Relaxed surfaces of ThOsAlH2 (P63/mmc)

Miller indices refer to the conventional cell with roughly a = 4.4 Å, c = 8.1 Å. A slab's termination, or an adsorbate's site, needn't be the most stable one. Unless it was free, the lattice is the bulk crystal's, which may come from another functional.

A (10-12) slab (8 Al, 16 H, 8 Os and 8 Th atoms), relaxed in r2SCAN:
40
Lattice="4.4299 0 0 0 11.1444 0 0 0 27.2637" pbc="T T F"
H 2.215 10.427 8.073
H 2.215 3.933 8.663
Al 0 6.025 8.964
Os 2.215 0.52 9.243
Th 0 2.907 9.628
Th 2.215 8.551 9.645
Os 2.215 5.199 9.819
Al 0 10.821 9.875
H 2.215 1.931 10.265
H 0 7.754 10.494
H 2.215 6.457 11.012
H 0 1.404 11.556
Os 0 9.012 11.663
Al 2.215 3.555 11.785
Th 2.215 0.342 12.185
Th 0 5.882 12.251
Os 0 2.653 12.712
Al 2.215 8.219 12.736
H 0 10.25 12.896
H 2.215 5.188 13.346
H 0 3.894 13.918
H 2.215 9.977 14.367
Al 0 0.863 14.528
Os 2.215 6.429 14.552
Th 2.215 3.2 15.012
Th 0 8.74 15.078
Al 0 5.527 15.479
Os 2.215 0.07 15.601
H 2.215 7.679 15.708
H 0 2.626 16.252
H 2.215 1.328 16.77
H 0 7.151 16.998
Os 0 3.884 17.445
Al 2.215 9.406 17.389
Th 0 0.531 17.619
Th 2.215 6.175 17.636
Os 0 8.563 18.02
Al 2.215 3.058 18.299
H 0 5.15 18.601
H 0 9.8 19.191

A (0001) slab (8 Al, 16 H, 8 Os and 8 Th atoms), relaxed in r2SCAN:
40
Lattice="4.4299 0 0 0 7.6728 0 0 0 31.7851" pbc="T T F"
H 2.215 1.227 7.822
H 0 5.061 8.239
Th 0 7.556 8.167
Os 2.215 1.186 9.54
Al 0 2.663 9.576
Os 0 5.178 9.931
Al 2.215 6.309 9.881
H 2.215 1.294 11.272
H 0 5.111 11.677
Th 2.215 3.816 11.868
Th 0 7.662 11.934
H 0 2.548 12.118
H 2.215 6.412 12.151
Os 0 2.539 13.838
Al 0 5.104 13.841
Al 2.215 1.285 13.895
Os 2.215 6.41 13.873
H 0 2.558 15.564
H 2.215 6.388 15.591
Th 2.215 3.851 15.894
Th 0 7.658 15.891
H 2.215 1.279 16.221
H 0 5.121 16.194
Os 2.215 1.297 17.947
Al 0 2.551 17.89
Os 0 5.099 17.912
Al 2.215 6.405 17.944
H 0 5.097 19.634
H 2.215 1.289 19.667
Th 0 0.02 19.917
Th 2.215 3.847 19.851
H 2.215 6.399 20.108
H 0 2.542 20.513
Al 0 5.2 21.904
Os 2.215 6.331 21.854
Al 2.215 1.173 22.209
Os 0 2.651 22.245
H 2.215 6.449 23.546
Th 2.215 3.953 23.618
H 0 2.609 23.963

A (11-24) slab (14 Al, 28 H, 14 Os and 14 Th atoms), relaxed in r2SCAN:
70
Lattice="7.6728 0 0 0 11.9926 0 0 0 27.1189" pbc="T T F"
H 1.041 1.2 7.982
H 6.631 7.197 7.982
Al 6.255 2.417 9.075
Al 1.418 8.413 9.075
Os 1.029 2.347 9.238
Os 6.644 8.343 9.238
Th 0.056 5.517 9.335
H 2.633 5.613 9.272
Th 7.617 11.513 9.335
H 5.04 11.609 9.272
Al 2.629 0.818 10.431
H 1.233 3.646 10.385
Al 5.044 6.814 10.431
H 6.44 9.642 10.385
Os 5.131 0.74 10.561
Os 2.541 6.736 10.561
Th 3.719 3.85 10.72
H 6.257 4.024 10.7
Th 3.954 9.846 10.72
H 1.415 10.021 10.7
H 5.132 1.937 11.822
H 2.541 7.933 11.822
Th 0.025 2.237 11.978
Os 6.342 5.172 11.962
Th 7.648 8.234 11.978
Os 1.33 11.168 11.962
Al 1.236 5.216 12.166
Al 6.437 11.213 12.166
H 2.569 2.363 12.307
H 5.104 8.359 12.307
H 1.268 0.321 13.28
H 6.405 6.317 13.28
Th 3.836 0.538 13.559
Os 2.573 3.536 13.559
Al 5.143 3.536 13.559
Th 3.836 6.535 13.559
Al 2.53 9.533 13.559
Os 5.1 9.533 13.559
H 6.405 0.756 13.838
H 1.268 6.752 13.838
H 2.569 4.71 14.812
H 5.104 10.707 14.812
Al 1.236 1.857 14.953
Al 6.437 7.853 14.953
Th 0.025 4.836 15.141
Th 7.648 10.832 15.141
Os 6.342 1.901 15.156
Os 1.33 7.897 15.156
H 5.132 5.136 15.297
H 2.541 11.133 15.297
H 6.257 3.049 16.419
Th 3.719 3.223 16.399
H 1.415 9.045 16.419
Th 3.954 9.219 16.399
Os 2.541 0.337 16.558
Os 5.131 6.333 16.558
Al 5.044 0.259 16.688
H 1.233 3.427 16.734
Al 2.629 6.255 16.688
H 6.44 9.423 16.734
H 2.633 1.46 17.847
Th 0.056 1.556 17.784
H 5.04 7.456 17.847
Th 7.617 7.552 17.784
Os 1.029 4.726 17.88
Os 6.644 10.723 17.88
Al 6.255 4.656 18.044
Al 1.418 10.652 18.044
H 1.041 5.873 19.137
H 6.631 11.869 19.137

A (10-13) slab (10 Al, 20 H, 10 Os and 10 Th atoms), relaxed in r2SCAN with the first 25 atoms held:
50
Lattice="4.4299 0 0 2.2149 14.0637 0 0 0 29.0927" pbc="T T F"
H 4.43 6.911 12.22
Al 4.43 9.992 12.158
Th 4.43 13.247 12.342
Al 2.215 2.437 12.525
H 2.215 5.519 12.463
H 2.215 12.028 12.831
Os 4.43 1.391 13.26
Th 4.43 4.645 13.444
Os 4.43 7.899 13.628
H 4.43 11.326 14.057
H 2.215 3.771 14.424
Al 2.215 6.853 14.363
Th 2.215 10.107 14.546
H 4.43 2.38 14.668
Al 2.215 13.361 14.73
H 4.43 8.888 15.036
Os 4.43 12.315 15.465
Th 2.215 1.506 15.649
Os 2.215 4.76 15.832
H 2.215 8.187 16.262
H 4.43 0.632 16.629
Al 4.43 3.713 16.567
Th 4.43 6.968 16.751
Al 4.43 10.222 16.935
H 4.43 13.304 16.873
H 4.43 13.237 7.833
Th 4.43 11.261 9.315
Os 4.43 14.05 9.323
H 2.215 3.528 9.609
H 2.215 9.967 9.933
Al 2.215 13.247 9.943
Th 4.43 2.379 10.342
Al 4.43 5.578 10.291
H 2.215 1.094 10.69
Os 2.215 4.52 11.002
Os 2.215 11.014 11.283
Th 2.215 7.81 11.468
H 4.43 0.376 11.865
H 2.215 5.808 17.145
Os 2.215 9.321 17.586
Th 2.215 12.404 17.656
Os 4.43 1.594 18.074
H 4.429 4.841 18.294
Al 2.215 0.796 18.815
Th 2.214 4.119 18.806
H 2.215 10.323 18.959
Al 2.215 7.424 19.284
H 4.43 2.63 19.436
Os 4.431 6.203 19.411
H 4.432 7.424 20.559
